Relaxed crystal structures

SrTm2O4 (Pnma), relaxed in r2SCAN:
{"group": "Pnma", "cell": {"a": 9.966, "b": 3.344, "c": 11.744}, "sites": [["Sr", "4c", 0.2467, 0.25, 0.1504], ["Tm", "4c", 0.0745, 0.25, 0.388], ["Tm", "4c", 0.0781, 0.25, 0.8907], ["O", "4c", 0.0747, 0.25, 0.5764], ["O", "4c", 0.2898, 0.25, 0.8296], ["O", "4c", 0.3773, 0.25, 0.5201], ["O", "4c", 0.4827, 0.25, 0.2834]]}

EuTm2O4 (Pnma), relaxed in r2SCAN:
{"group": "Pnma", "cell": {"a": 9.888, "b": 3.336, "c": 11.727}, "sites": [["Eu", "4c", 0.2474, 0.25, 0.1508], ["Tm", "4c", 0.0755, 0.25, 0.388], ["Tm", "4c", 0.0779, 0.25, 0.8904], ["O", "4c", 0.076, 0.25, 0.577], ["O", "4c", 0.2895, 0.25, 0.8273], ["O", "4c", 0.3751, 0.25, 0.5201], ["O", "4c", 0.4836, 0.25, 0.2834]]}
